Relaxed structures: P63mc MoN(10-10) on Pca21 Bi2MoO6(110)

3 cells of MoN(10-10) on 1 of Bi2MoO6(110), with [0001] along [001]; the film is strained by −0.7% and −2.9% in the plane and +2.4% along its normal. The learned potential PET-MAD placed the film on the substrate, for up to three pairs of terminations. DFT then relaxed up to 6 Å on each side of the interface, with the rest of the substrate held and the rest of the film rigid, and the same atoms of each slab alone.

The interface (32 Bi, 88 Mo, 72 N and 96 O atoms), relaxed in r2SCAN+rVV10:
288
Lattice="5.4732 0 0 0 17.0845 0 0 0 50.4" pbc="T T F"
O 1.805 2.873 7.261
O 1.333 10.657 7.533
O 4.07 1.402 7.769
Bi 0.335 16.858 7.869
Bi 0.067 8.243 8.065
O 3.534 12.231 8.179
Mo 2.729 2.27 8.559
O 3.454 9.214 8.591
O 1.478 6.676 8.725
Mo 2.614 10.861 8.684
O 4.325 6.662 8.827
O 1.589 15.297 8.773
O 4.453 15.603 8.833
O 1.447 1.08 9.299
O 3.134 3.727 9.501
Bi 0.144 13.782 9.502
Bi 0.145 5.052 9.607
O 0.622 8.838 10.043
Bi 2.816 7.371 10.243
O 1.664 11.3 10.183
O 4.088 1.37 10.387
O 4.311 10.909 10.445
Bi 2.829 15.921 10.489
O 0.656 3.071 11.221
O 1.565 5.706 11.233
O 4.313 14.228 11.211
O 0.536 16.68 11.205
O 4.324 5.653 11.329
Mo 0.134 10.173 11.33
O 1.555 14.162 11.258
Mo 0.053 1.351 11.387
Bi 2.773 4.098 12.074
O 2.004 9.34 12.316
Bi 2.791 12.569 12.293
O 0.561 11.595 12.391
O 2.045 1.321 12.477
O 4.746 9.188 12.541
Bi 0.076 15.032 12.926
O 4.786 1.287 12.996
Bi 0.018 6.427 13.125
O 3.339 16.048 13.051
O 3.249 7.316 13.698
Mo 2.839 0.559 13.859
O 1.545 4.821 13.853
O 4.282 4.788 13.949
Mo 2.839 9.119 13.865
O 4.35 13.405 13.879
O 1.613 13.38 13.954
O 3.339 10.878 14.191
Bi 0.076 11.761 14.709
O 3.249 2.093 14.821
O 1.467 17.037 14.795
Bi 0.018 3.148 14.905
O 1.467 9.033 14.977
O 4.203 16.822 15.431
Bi 2.755 5.623 15.502
O 0.512 6.678 15.586
O 4.203 8.818 15.613
Bi 2.813 14.094 15.699
O 0.602 14.977 16.216
O 1.545 3.982 16.459
Mo 0.102 8.211 16.548
O 1.613 12.45 16.529
O 4.35 12.475 16.454
Mo 0.102 16.736 16.542
O 4.282 3.95 16.555
O 0.512 1.454 16.709
Bi 2.755 2.344 17.283
O 0.602 9.807 17.357
O 2.032 7.604 17.485
Bi 2.813 10.823 17.482
O 2.032 16.649 17.655
O 4.769 7.452 17.938
Bi 0.076 13.278 18.111
O 4.769 16.496 18.108
O 3.339 14.294 18.236
Bi 0.018 4.673 18.311
O 3.249 5.562 18.884
O 1.545 3.067 19.039
Mo 2.839 15.89 19.045
O 4.282 3.034 19.134
Mo 2.839 7.365 19.051
O 1.613 11.626 19.139
O 4.35 11.651 19.065
O 3.339 9.124 19.377
Bi 0.076 10.007 19.894
O 3.249 0.339 20.007
O 1.467 15.283 19.981
Bi 0.018 1.394 20.091
O 1.467 7.279 20.162
O 4.203 15.068 20.616
Bi 2.755 3.869 20.688
O 0.512 4.924 20.772
O 4.203 7.063 20.798
Bi 2.813 12.34 20.884
O 0.602 13.223 21.402
O 1.545 2.228 21.644
O 4.35 10.721 21.64
O 4.282 2.196 21.74
Mo 0.102 6.457 21.734
O 1.613 10.696 21.714
Mo 0.102 14.982 21.728
O 0.512 16.785 21.895
Bi 2.795 0.628 22.483
O 0.534 8.069 22.609
Bi 2.848 9.056 22.684
O 1.759 5.762 22.86
O 4.51 5.663 23.01
O 1.764 14.858 22.969
O 4.492 14.463 23.148
Bi 0.24 11.492 23.3
Bi 0.075 2.971 23.467
O 2.831 12.481 24.038
O 3.313 3.79 24.23
Mo 2.949 5.547 24.19
O 4.382 9.944 24.174
Mo 2.926 14.277 24.179
O 4.354 1.345 24.302
O 1.605 1.441 24.284
O 1.675 9.846 24.419
O 3.303 7.421 24.487
O 3.325 15.975 24.872
Bi 5.428 8.303 24.981
Bi 0.274 16.964 25.207
O 1.523 5.392 25.63
O 1.474 14.284 25.75
O 0.024 3.235 25.914
O 0.679 11.8 25.924
Bi 3.083 2.038 26.11
O 4.247 5.627 26.082
O 4.202 13.659 26.058
Bi 2.833 10.711 26.206
O 4.145 8.952 26.63
O 4.457 0.49 26.839
Mo 0.197 4.815 26.756
Mo 0.292 13.327 26.782
O 1.708 0.419 26.862
Bi 2.64 7.492 27.059
Bi 3.061 15.842 27.114
O 1.519 9.343 27.476
O 0.482 6.238 28.227
O 0.383 14.775 28.216
O 0.368 3.667 28.349
O 0.371 12.187 28.354
N 3.229 5.011 28.98
N 3.316 10.747 28.96
N 3.118 2.145 29.09
N 3.173 7.789 29.135
N 3.105 13.568 29.112
N 3.299 16.39 29.226
Mo 1.816 9.489 29.627
Mo 1.84 3.712 29.74
Mo 1.848 11.986 29.779
Mo 1.809 0.575 29.89
Mo 4.484 3.561 29.944
Mo 1.817 6.25 29.867
Mo 4.527 6.402 29.942
Mo 4.464 9.246 29.924
Mo 1.768 15.067 29.863
Mo 4.461 0.884 29.96
Mo 4.502 12.182 29.96
Mo 4.5 14.841 29.965
N 0.51 7.878 30.526
N 0.517 2.165 30.61
N 0.425 10.666 30.594
N 0.356 16.406 30.642
N 0.441 4.957 30.7
N 0.531 13.514 30.683
N 3.134 0.721 31.505
N 3.018 3.559 31.514
N 3.151 6.397 31.523
N 3.011 9.265 31.454
N 3.115 12.099 31.523
N 3.044 14.929 31.533
Mo 4.522 7.904 32.149
Mo 4.517 2.227 32.203
Mo 4.511 4.904 32.227
Mo 4.516 10.6 32.191
Mo 4.512 13.574 32.211
Mo 4.507 16.294 32.238
Mo 1.764 2.057 32.438
Mo 1.771 7.741 32.408
Mo 1.769 10.765 32.436
Mo 1.773 16.444 32.409
Mo 1.772 5.069 32.459
Mo 1.763 13.447 32.463
N 0.275 0.707 33.197
N 0.363 3.567 33.214
N 0.268 6.42 33.187
N 0.353 9.254 33.198
N 0.263 12.086 33.206
N 0.356 14.969 33.207
N 3.27 2.147 34
N 3.196 4.992 34.02
N 3.267 7.842 33.98
N 3.199 10.68 33.997
N 3.269 13.53 34.015
N 3.182 16.384 34.017
Mo 1.78 0.781 34.724
Mo 1.792 3.502 34.715
Mo 1.78 6.476 34.724
Mo 1.792 9.197 34.715
Mo 1.78 12.171 34.724
Mo 1.792 14.892 34.715
Mo 4.517 0.662 35.013
Mo 4.529 3.634 35.018
Mo 4.517 6.357 35.013
Mo 4.529 9.328 35.018
Mo 4.517 12.052 35.013
Mo 4.529 15.023 35.018
N 0.483 2.147 35.743
N 0.55 4.989 35.741
N 0.483 7.842 35.743
N 0.55 10.683 35.741
N 0.483 13.537 35.743
N 0.55 16.378 35.741
N 2.996 0.72 36.541
N 3.066 3.57 36.544
N 2.996 6.415 36.541
N 3.066 9.265 36.544
N 2.996 12.11 36.541
N 3.066 14.96 36.544
Mo 4.499 2.085 37.263
Mo 4.485 5.041 37.263
Mo 4.499 7.78 37.263
Mo 4.485 10.736 37.263
Mo 4.499 13.475 37.263
Mo 4.485 16.43 37.263
Mo 1.762 2.201 37.559
Mo 1.748 4.939 37.558
Mo 1.762 7.896 37.559
Mo 1.748 10.633 37.558
Mo 1.762 13.591 37.559
Mo 1.748 16.328 37.558
N 0.359 0.724 38.288
N 0.27 3.56 38.28
N 0.359 6.418 38.288
N 0.27 9.255 38.28
N 0.359 12.113 38.288
N 0.27 14.95 38.28
N 3.202 2.129 39.077
N 3.277 4.988 39.079
N 3.202 7.824 39.077
N 3.277 10.683 39.079
N 3.202 13.519 39.077
N 3.277 16.377 39.079
Mo 1.783 3.617 39.829
Mo 1.783 9.312 39.829
Mo 1.783 15.007 39.829
Mo 1.807 0.65 39.899
Mo 1.807 6.345 39.899
Mo 1.807 12.04 39.899
Mo 4.503 0.78 40.048
Mo 4.503 6.475 40.048
Mo 4.503 12.17 40.048
Mo 4.488 3.498 40.07
Mo 4.488 9.193 40.07
Mo 4.488 14.887 40.07
N 0.512 2.139 40.785
N 0.407 4.981 40.756
N 0.512 7.834 40.785
N 0.407 10.676 40.756
N 0.512 13.528 40.785
N 0.407 16.37 40.756
N 3.155 0.702 41.676
N 3.036 3.547 41.65
N 3.155 6.397 41.676
N 3.036 9.242 41.65
N 3.155 12.091 41.676
N 3.036 14.937 41.65
Mo 4.533 4.879 42.345
Mo 4.533 10.574 42.345
Mo 4.533 16.268 42.345
Mo 4.514 2.209 42.357
Mo 1.668 5.087 42.388
Mo 4.514 7.904 42.357
Mo 1.668 10.782 42.388
Mo 4.514 13.599 42.357
Mo 1.668 16.477 42.388
Mo 1.673 1.992 42.469
Mo 1.673 7.687 42.469
Mo 1.673 13.382 42.469
N 0.286 0.693 43.141
N 0.472 3.547 43.125
N 0.286 6.388 43.141
N 0.472 9.242 43.125
N 0.286 12.083 43.141
N 0.472 14.936 43.125

The strained slab of P63mc MoN(10-10) alone (72 Mo and 72 N atoms), relaxed in r2SCAN+rVV10:
144
Lattice="5.4732 0 0 0 17.0845 0 0 0 28" pbc="T T F"
N 3.337 2.157 6.994
N 3.466 5.008 6.956
N 3.337 7.852 6.994
N 3.466 10.703 6.956
N 3.337 13.547 6.994
N 3.466 16.398 6.956
Mo 2.047 0.566 7.709
Mo 2.057 3.753 7.664
Mo 2.047 6.26 7.709
Mo 2.057 9.448 7.664
Mo 2.047 11.955 7.709
Mo 2.057 15.143 7.664
Mo 4.706 0.869 7.799
Mo 4.717 3.469 7.804
Mo 4.706 6.564 7.799
Mo 4.717 9.164 7.804
Mo 4.706 12.258 7.799
Mo 4.717 14.859 7.804
N 0.747 2.158 8.507
N 0.586 5.003 8.498
N 0.747 7.853 8.507
N 0.586 10.698 8.498
N 0.747 13.547 8.507
N 0.586 16.393 8.498
N 3.347 0.73 9.397
N 3.258 3.561 9.383
N 3.347 6.425 9.397
N 3.258 9.255 9.383
N 3.347 12.119 9.397
N 3.258 14.95 9.383
Mo 4.737 2.197 10.066
Mo 4.721 4.936 10.094
Mo 4.737 7.891 10.066
Mo 4.721 10.63 10.094
Mo 4.737 13.586 10.066
Mo 4.721 16.325 10.094
Mo 1.975 2.098 10.31
Mo 1.99 5.052 10.265
Mo 1.975 7.793 10.31
Mo 1.99 10.747 10.265
Mo 1.975 13.488 10.31
Mo 1.99 16.442 10.265
N 0.496 0.717 11.062
N 0.561 3.58 11.071
N 0.496 6.411 11.062
N 0.561 9.274 11.071
N 0.496 12.106 11.062
N 0.561 14.969 11.071
N 3.494 2.152 11.88
N 3.402 4.996 11.877
N 3.494 7.847 11.88
N 3.402 10.691 11.877
N 3.494 13.542 11.88
N 3.402 16.386 11.877
Mo 1.996 0.788 12.585
Mo 2.008 3.509 12.576
Mo 1.996 6.483 12.585
Mo 2.008 9.204 12.576
Mo 1.996 12.178 12.585
Mo 2.008 14.899 12.576
Mo 4.733 0.669 12.873
Mo 4.745 3.64 12.878
Mo 4.733 6.364 12.873
Mo 4.745 9.335 12.878
Mo 4.733 12.059 12.873
Mo 4.745 15.03 12.878
N 0.699 2.154 13.604
N 0.765 4.995 13.602
N 0.699 7.848 13.604
N 0.765 10.69 13.602
N 0.699 13.543 13.604
N 0.765 16.385 13.602
N 3.212 0.727 14.402
N 3.282 3.577 14.405
N 3.212 6.422 14.402
N 3.282 9.272 14.405
N 3.212 12.117 14.402
N 3.282 14.967 14.405
Mo 4.715 2.092 15.124
Mo 4.701 5.048 15.124
Mo 4.715 7.787 15.124
Mo 4.701 10.742 15.124
Mo 4.715 13.482 15.124
Mo 4.701 16.437 15.124
Mo 1.978 2.208 15.42
Mo 1.964 4.946 15.418
Mo 1.978 7.903 15.42
Mo 1.964 10.64 15.418
Mo 1.978 13.598 15.42
Mo 1.964 16.335 15.418
N 0.575 0.731 16.149
N 0.485 3.567 16.141
N 0.575 6.425 16.149
N 0.485 9.262 16.141
N 0.575 12.12 16.149
N 0.485 14.957 16.141
N 3.418 2.136 16.938
N 3.493 4.995 16.939
N 3.418 7.831 16.938
N 3.493 10.69 16.939
N 3.418 13.526 16.938
N 3.493 16.384 16.939
Mo 1.999 3.624 17.69
Mo 1.999 9.319 17.69
Mo 1.999 15.014 17.69
Mo 2.023 0.657 17.76
Mo 2.023 6.352 17.76
Mo 2.023 12.047 17.76
Mo 4.719 0.787 17.909
Mo 4.704 3.505 17.931
Mo 4.719 6.482 17.909
Mo 4.704 9.2 17.931
Mo 4.719 12.177 17.909
Mo 4.704 14.894 17.931
N 0.728 2.146 18.646
N 0.623 4.988 18.617
N 0.728 7.84 18.646
N 0.623 10.683 18.617
N 0.728 13.535 18.646
N 0.623 16.377 18.617
N 3.371 0.709 19.537
N 3.252 3.554 19.511
N 3.371 6.403 19.537
N 3.252 9.249 19.511
N 3.371 12.098 19.537
N 3.252 14.944 19.511
Mo 4.73 2.216 20.218
Mo 4.749 4.886 20.206
Mo 1.884 5.094 20.249
Mo 4.73 7.911 20.218
Mo 4.749 10.581 20.206
Mo 1.884 10.789 20.249
Mo 4.73 13.605 20.218
Mo 4.749 16.275 20.206
Mo 1.884 16.483 20.249
Mo 1.889 1.999 20.329
Mo 1.889 7.694 20.329
Mo 1.889 13.389 20.329
N 0.502 0.7 21.002
N 0.688 3.554 20.986
N 0.502 6.395 21.002
N 0.688 9.248 20.986
N 0.502 12.089 21.002
N 0.688 14.943 20.986

The interface (32 Bi, 88 Mo, 72 N and 96 O atoms), relaxed in r2SCAN+rVV10:
288
Lattice="5.4732 0 0 0 17.0845 0 0 0 50.4" pbc="T T F"
O 1.805 2.873 7.26
O 1.333 10.657 7.532
O 4.07 1.402 7.768
Bi 0.335 16.858 7.868
Bi 0.067 8.243 8.064
O 3.534 12.231 8.178
Mo 2.729 2.27 8.558
O 3.454 9.214 8.59
O 1.478 6.676 8.724
Mo 2.614 10.861 8.683
O 4.325 6.662 8.826
O 1.589 15.297 8.772
O 4.453 15.603 8.832
O 1.447 1.08 9.297
O 3.134 3.727 9.5
Bi 0.144 13.782 9.501
Bi 0.145 5.052 9.606
O 0.622 8.838 10.042
Bi 2.816 7.371 10.242
O 1.664 11.3 10.182
O 4.088 1.37 10.386
O 4.311 10.909 10.444
Bi 2.829 15.921 10.488
O 0.656 3.071 11.22
O 1.565 5.706 11.232
O 4.313 14.228 11.21
O 0.536 16.68 11.204
O 4.324 5.653 11.328
Mo 0.134 10.173 11.329
O 1.555 14.162 11.257
Mo 0.053 1.351 11.386
Bi 2.773 4.098 12.073
O 2.004 9.34 12.314
Bi 2.791 12.569 12.291
O 0.561 11.595 12.39
O 2.045 1.321 12.476
O 4.746 9.188 12.54
Bi 0.076 15.032 12.925
O 4.786 1.287 12.995
O 3.339 16.048 13.05
Bi 0.018 6.427 13.124
O 3.249 7.316 13.697
Mo 2.839 0.559 13.858
O 1.545 4.821 13.852
O 4.282 4.788 13.948
Mo 2.839 9.119 13.864
O 4.35 13.405 13.878
O 1.613 13.38 13.953
O 3.339 10.878 14.19
Bi 0.076 11.761 14.708
O 3.249 2.093 14.82
O 1.467 17.037 14.794
Bi 0.018 3.148 14.904
O 1.467 9.033 14.976
O 4.203 16.822 15.43
Bi 2.755 5.623 15.501
O 0.512 6.678 15.585
O 4.203 8.818 15.611
Bi 2.813 14.094 15.698
O 0.602 14.977 16.215
O 1.545 3.982 16.458
Mo 0.102 8.211 16.547
O 1.613 12.45 16.527
O 4.35 12.475 16.453
Mo 0.102 16.736 16.541
O 4.282 3.95 16.554
O 0.512 1.454 16.708
Bi 2.755 2.344 17.282
O 0.602 9.807 17.356
O 2.032 7.604 17.484
Bi 2.813 10.823 17.481
O 2.032 16.649 17.654
O 4.769 7.452 17.937
Bi 0.076 13.278 18.11
O 4.769 16.496 18.107
O 3.339 14.294 18.235
Bi 0.018 4.673 18.309
O 3.249 5.562 18.883
O 1.545 3.067 19.037
Mo 2.839 7.365 19.05
Mo 2.839 15.89 19.044
O 4.282 3.034 19.133
O 1.613 11.626 19.138
O 4.35 11.651 19.064
O 3.339 9.124 19.376
Bi 0.076 10.007 19.893
O 3.249 0.339 20.006
O 1.467 15.283 19.98
Bi 0.018 1.394 20.09
O 1.467 7.279 20.161
O 4.203 15.068 20.615
Bi 2.755 3.869 20.687
O 0.512 4.924 20.771
O 4.203 7.063 20.797
Bi 2.813 12.34 20.883
O 0.602 13.223 21.401
O 1.545 2.228 21.643
O 4.35 10.721 21.638
O 4.282 2.196 21.739
Mo 0.102 6.457 21.733
O 1.613 10.696 21.713
Mo 0.102 14.982 21.727
O 0.512 16.785 21.894
Bi 2.79 0.623 22.499
O 0.516 8.04 22.65
Bi 2.79 9.101 22.726
O 1.753 5.724 22.871
O 4.498 5.665 23.014
O 1.746 14.686 22.982
O 4.479 14.802 23.199
Bi 0.137 11.463 23.34
Bi 0.078 2.948 23.48
O 3.24 12.515 23.941
O 4.329 9.894 24.128
Mo 2.961 5.537 24.18
Mo 2.998 14.276 24.19
O 4.368 1.309 24.309
O 1.597 1.447 24.305
O 3.329 3.785 24.29
O 1.54 9.911 24.398
O 3.27 7.368 24.593
Bi 0.023 8.373 24.949
O 2.781 16.027 24.907
Bi 0.325 16.949 25.223
O 1.559 5.39 25.672
O 1.621 13.63 25.801
O 0.061 3.209 25.933
O 4.45 14.302 25.923
Bi 3.115 2.009 26.159
O 4.282 5.574 26.244
O 5.006 11.774 26.226
O 4.165 9.037 26.663
Bi 2.979 10.777 26.73
O 4.378 0.346 26.81
Mo 0.283 4.764 26.815
Mo 0.21 13.322 26.835
O 1.631 0.514 26.979
Bi 2.762 7.419 27.053
Bi 2.94 15.822 27.122
O 1.534 9.168 27.783
O 0.505 14.717 28.241
O 0.656 6.168 28.261
O 0.591 3.574 28.352
O 0.705 12.134 28.37
N 3.472 2.093 28.994
N 3.407 10.696 29.008
N 3.454 13.481 28.978
N 3.336 4.935 29.127
N 3.561 7.728 29.088
N 3.362 16.318 29.252
Mo 1.993 8.994 29.737
Mo 2.069 0.83 29.848
Mo 2.057 3.359 29.766
Mo 2.021 6.424 29.875
Mo 4.697 9.329 29.918
Mo 2.079 12.214 29.86
Mo 2.033 14.722 29.886
Mo 4.702 0.613 29.997
Mo 4.714 3.56 29.958
Mo 4.737 6.216 29.963
Mo 4.756 12.003 29.969
Mo 4.718 14.896 29.978
N 0.638 2.09 30.647
N 0.616 7.793 30.643
N 0.77 10.583 30.608
N 0.727 16.322 30.599
N 0.754 4.893 30.697
N 0.652 13.453 30.728
N 3.343 0.677 31.517
N 3.247 3.509 31.528
N 3.367 6.348 31.542
N 3.271 9.21 31.456
N 3.38 12.043 31.549
N 3.269 14.887 31.559
Mo 4.739 2.163 32.236
Mo 4.738 4.85 32.22
Mo 4.746 7.865 32.208
Mo 4.756 10.555 32.196
Mo 4.75 16.243 32.22
Mo 4.743 13.547 32.264
Mo 2.011 7.687 32.444
Mo 2.002 10.702 32.45
Mo 2 16.398 32.448
Mo 1.998 2.012 32.464
Mo 1.992 5.007 32.484
Mo 2.008 13.377 32.471
N 0.504 0.658 33.216
N 0.582 3.495 33.234
N 0.498 6.367 33.213
N 0.586 9.188 33.222
N 0.499 12.035 33.22
N 0.59 14.895 33.229
N 3.429 2.078 34.026
N 3.495 4.919 34.033
N 3.428 7.776 34.022
N 3.497 10.612 34.012
N 3.426 13.466 34.046
N 3.494 16.311 34.02
Mo 2.024 0.602 34.743
Mo 2.01 3.558 34.743
Mo 2.024 6.297 34.743
Mo 2.01 9.253 34.743
Mo 2.024 11.992 34.743
Mo 2.01 14.947 34.743
Mo 4.761 0.705 35.037
Mo 4.747 3.442 35.039
Mo 4.761 6.399 35.037
Mo 4.747 9.137 35.039
Mo 4.761 12.094 35.037
Mo 4.747 14.832 35.039
N 0.774 2.075 35.76
N 0.708 4.926 35.757
N 0.774 7.77 35.76
N 0.708 10.621 35.757
N 0.774 13.465 35.76
N 0.708 16.315 35.757
N 3.223 0.651 36.559
N 3.289 3.501 36.56
N 3.223 6.346 36.559
N 3.289 9.196 36.56
N 3.223 12.041 36.559
N 3.289 14.891 36.56
Mo 4.729 2.015 37.29
Mo 4.716 4.988 37.281
Mo 4.729 7.71 37.29
Mo 4.716 10.683 37.281
Mo 4.729 13.404 37.29
Mo 4.716 16.378 37.281
Mo 1.991 2.133 37.579
Mo 1.98 4.857 37.584
Mo 1.991 7.828 37.579
Mo 1.98 10.552 37.584
Mo 1.991 13.523 37.579
Mo 1.98 16.247 37.584
N 0.591 0.647 38.31
N 0.494 3.504 38.304
N 0.591 6.342 38.31
N 0.494 9.199 38.304
N 0.591 12.037 38.31
N 0.494 14.893 38.304
N 3.505 2.077 39.102
N 3.425 4.937 39.096
N 3.505 7.772 39.102
N 3.425 10.632 39.096
N 3.505 13.466 39.102
N 3.425 16.327 39.096
Mo 2.034 0.722 39.925
Mo 2.01 3.449 39.855
Mo 2.034 6.417 39.925
Mo 2.01 9.144 39.855
Mo 2.034 12.111 39.925
Mo 2.01 14.839 39.855
Mo 4.731 0.591 40.067
Mo 4.714 3.57 40.091
Mo 4.731 6.286 40.067
Mo 4.714 9.265 40.091
Mo 4.731 11.981 40.067
Mo 4.714 14.96 40.091
N 0.633 2.086 40.782
N 0.739 4.928 40.806
N 0.633 7.78 40.782
N 0.739 10.623 40.806
N 0.633 13.475 40.782
N 0.739 16.317 40.806
N 3.384 0.667 41.697
N 3.262 3.52 41.68
N 3.384 6.362 41.697
N 3.262 9.214 41.68
N 3.384 12.057 41.697
N 3.262 14.909 41.68
Mo 1.899 1.976 42.411
Mo 4.759 2.184 42.366
Mo 4.743 4.855 42.375
Mo 1.899 7.671 42.411
Mo 4.759 7.879 42.366
Mo 4.743 10.55 42.375
Mo 1.899 13.366 42.411
Mo 4.759 13.574 42.366
Mo 4.743 16.245 42.375
Mo 1.898 5.071 42.486
Mo 1.898 10.765 42.486
Mo 1.898 16.46 42.486
N 0.698 3.516 43.147
N 0.698 9.211 43.147
N 0.698 14.906 43.147
N 0.51 0.678 43.163
N 0.51 6.373 43.163
N 0.51 12.068 43.163

The strained slab of P63mc MoN(10-10) alone (72 Mo and 72 N atoms), relaxed in r2SCAN+rVV10:
144
Lattice="5.4732 0 0 0 17.0845 0 0 0 28" pbc="T T F"
N 3.485 2.173 6.956
N 3.35 5.024 6.996
N 3.485 7.867 6.956
N 3.35 10.718 6.996
N 3.485 13.562 6.956
N 3.35 16.413 6.996
Mo 2.063 0.918 7.706
Mo 2.075 3.43 7.66
Mo 2.063 6.612 7.706
Mo 2.075 9.124 7.66
Mo 2.063 12.307 7.706
Mo 2.075 14.819 7.66
Mo 4.721 0.623 7.802
Mo 4.733 3.709 7.806
Mo 4.721 6.318 7.802
Mo 4.733 9.404 7.806
Mo 4.721 12.012 7.802
Mo 4.733 15.099 7.806
N 0.602 2.179 8.494
N 0.761 5.024 8.505
N 0.602 7.874 8.494
N 0.761 10.719 8.505
N 0.602 13.568 8.494
N 0.761 16.413 8.505
N 3.357 0.754 9.4
N 3.273 3.619 9.384
N 3.357 6.449 9.4
N 3.273 9.314 9.383
N 3.357 12.144 9.4
N 3.273 15.009 9.384
Mo 4.735 2.239 10.089
Mo 4.751 4.986 10.067
Mo 4.735 7.934 10.089
Mo 4.751 10.681 10.067
Mo 4.735 13.629 10.089
Mo 4.751 16.376 10.067
Mo 2.004 2.132 10.265
Mo 1.988 5.077 10.312
Mo 2.004 7.827 10.265
Mo 1.988 10.771 10.312
Mo 2.004 13.522 10.265
Mo 1.988 16.466 10.312
N 0.514 0.769 11.062
N 0.569 3.599 11.07
N 0.514 6.464 11.062
N 0.569 9.294 11.07
N 0.514 12.159 11.062
N 0.569 14.989 11.07
N 3.42 2.185 11.876
N 3.504 5.025 11.882
N 3.42 7.88 11.876
N 3.504 10.72 11.882
N 3.42 13.575 11.876
N 3.504 16.415 11.882
Mo 2.024 0.707 12.581
Mo 2.009 3.663 12.58
Mo 2.024 6.402 12.581
Mo 2.009 9.358 12.58
Mo 2.024 12.097 12.581
Mo 2.009 15.053 12.58
Mo 4.76 0.809 12.875
Mo 4.746 3.547 12.877
Mo 4.76 6.504 12.875
Mo 4.746 9.242 12.877
Mo 4.76 12.199 12.875
Mo 4.746 14.937 12.877
N 0.773 2.18 13.598
N 0.708 5.031 13.595
N 0.773 7.875 13.598
N 0.708 10.726 13.595
N 0.773 13.57 13.598
N 0.708 16.42 13.595
N 3.222 0.756 14.397
N 3.288 3.606 14.397
N 3.222 6.451 14.397
N 3.288 9.301 14.397
N 3.222 12.146 14.397
N 3.288 14.996 14.397
Mo 4.728 2.12 15.128
Mo 4.716 5.093 15.119
Mo 4.728 7.815 15.128
Mo 4.716 10.788 15.119
Mo 4.728 13.509 15.128
Mo 4.716 16.483 15.119
Mo 1.991 2.238 15.416
Mo 1.98 4.962 15.421
Mo 1.991 7.933 15.416
Mo 1.98 10.657 15.421
Mo 1.991 13.628 15.416
Mo 1.98 16.352 15.421
N 0.59 0.752 16.147
N 0.493 3.609 16.141
N 0.59 6.447 16.147
N 0.493 9.304 16.141
N 0.59 12.142 16.147
N 0.493 14.998 16.141
N 3.505 2.182 16.94
N 3.425 5.042 16.934
N 3.505 7.877 16.94
N 3.425 10.737 16.934
N 3.505 13.572 16.94
N 3.425 16.432 16.934
Mo 2.01 3.554 17.692
Mo 2.01 9.249 17.692
Mo 2.01 14.944 17.692
Mo 2.034 0.827 17.763
Mo 2.034 6.521 17.763
Mo 2.034 12.216 17.763
Mo 4.731 0.696 17.905
Mo 4.713 3.675 17.929
Mo 4.731 6.391 17.905
Mo 4.713 9.37 17.929
Mo 4.731 12.086 17.905
Mo 4.713 15.065 17.929
N 0.633 2.191 18.619
N 0.739 5.033 18.644
N 0.633 7.885 18.619
N 0.739 10.728 18.644
N 0.633 13.58 18.619
N 0.739 16.422 18.644
N 3.384 0.772 19.534
N 3.262 3.624 19.518
N 3.384 6.467 19.534
N 3.262 9.319 19.518
N 3.384 12.162 19.534
N 3.262 15.014 19.518
Mo 1.899 2.081 20.249
Mo 4.759 2.289 20.204
Mo 4.742 4.96 20.212
Mo 1.899 7.776 20.249
Mo 4.759 7.984 20.204
Mo 4.742 10.655 20.212
Mo 1.899 13.471 20.249
Mo 4.759 13.679 20.204
Mo 4.742 16.35 20.212
Mo 1.898 5.176 20.324
Mo 1.898 10.87 20.324
Mo 1.898 16.565 20.324
N 0.51 0.783 21.001
N 0.697 3.621 20.984
N 0.51 6.478 21.001
N 0.697 9.316 20.984
N 0.51 12.173 21.001
N 0.697 15.011 20.984
